Relaxed point defects in Na2GeTeO6 (R3)

Each is one defect in a periodic cell, named by the atoms that it adds and removes. Nearby atoms may have rearranged, and its site needn't be the most stable one. Unless it was free, the lattice is the bulk crystal's, which may come from another functional.

One O vacancy (Ge8Na16O47Te8), relaxed in HSE06:
79
Lattice="5.1023 8.8374 0 5.1023 -8.8374 0 0 23.5665 -10.6861" pbc="T T T"
Na 7.594 19.065 -10.659
Na 2.545 19.183 -10.661
O 6.493 26.332 -9.711
O 4.027 21.849 -9.56
O 6.92 23.385 -9.58
O 4.043 25.298 -9.61
O 6.679 20.784 -9.503
O 1.554 20.88 -9.549
O 9.151 21.895 -9.549
O 1.888 23.515 -9.481
O 4.425 27.969 -9.546
O 6.438 17.357 -9.442
O 4.513 19.043 -9.397
Te 2.609 16.163 -8.768
Te 5.047 11.783 -8.531
Te 7.659 16.163 -8.478
Te 5.074 20.649 -8.505
Ge 5.13 26.515 -8.479
Ge 2.503 22.059 -8.375
Ge 7.604 22.101 -8.383
Ge 5.235 17.799 -8.067
O 1.117 16.461 -7.536
O 5.68 10.328 -7.432
O 3.516 12.002 -7.384
O 6.034 13.005 -7.376
O 3.102 14.72 -7.445
O 8.267 14.7 -7.391
O 3.679 17.381 -7.361
O 8.684 17.401 -7.404
O 3.514 20.816 -7.382
O 6.008 21.888 -7.387
O 6.217 16.451 -7.207
O 5.77 19.289 -7.247
Na 5.171 5.991 -6.258
Na 7.646 10.24 -6.242
Na 5.034 14.729 -6.218
Na 2.663 10.297 -6.143
Na 2.583 16.195 -5.468
Na 5.141 11.808 -5.359
Na 5.123 2.986 -5.341
Na 2.562 7.34 -5.31
O 4.166 4.687 -4.2
O 6.657 5.698 -4.201
O 4.538 7.341 -4.206
O 1.628 9.089 -4.189
O 6.722 9.097 -4.204
O 4.099 10.122 -4.184
O 9.203 10.118 -4.2
O 1.98 11.747 -4.18
O 7.083 11.753 -4.19
O 4.17 13.508 -4.189
O 6.637 14.518 -4.196
O 4.519 16.167 -4.203
Te 5.113 0.006 -3.189
Te 2.567 4.433 -3.175
Te 7.665 4.429 -3.175
Te 5.12 8.851 -3.185
Ge 5.118 5.904 -3.055
Ge 7.67 10.322 -3.052
Ge 2.559 10.318 -3.025
Ge 5.112 14.739 -3.048
O 3.557 0.229 -2.052
O 5.686 -1.448 -2.049
O 6.075 1.237 -2.044
O 3.135 2.975 -2.033
O 8.249 2.972 -2.024
O 1.019 4.662 -2.031
O 6.115 4.662 -2.047
O 8.641 5.649 -2.032
O 3.534 5.672 -2.05
O 5.704 7.396 -2.049
O 3.573 9.07 -2.025
O 6.085 10.08 -2.038
Na 5.132 -5.836 -0.89
Na 2.57 -1.484 -0.869
Na 5.107 2.975 -0.886
Na 7.612 -1.497 -0.824
Na 5.134 8.727 -0.07
Na 5.031 0.014 -0.03
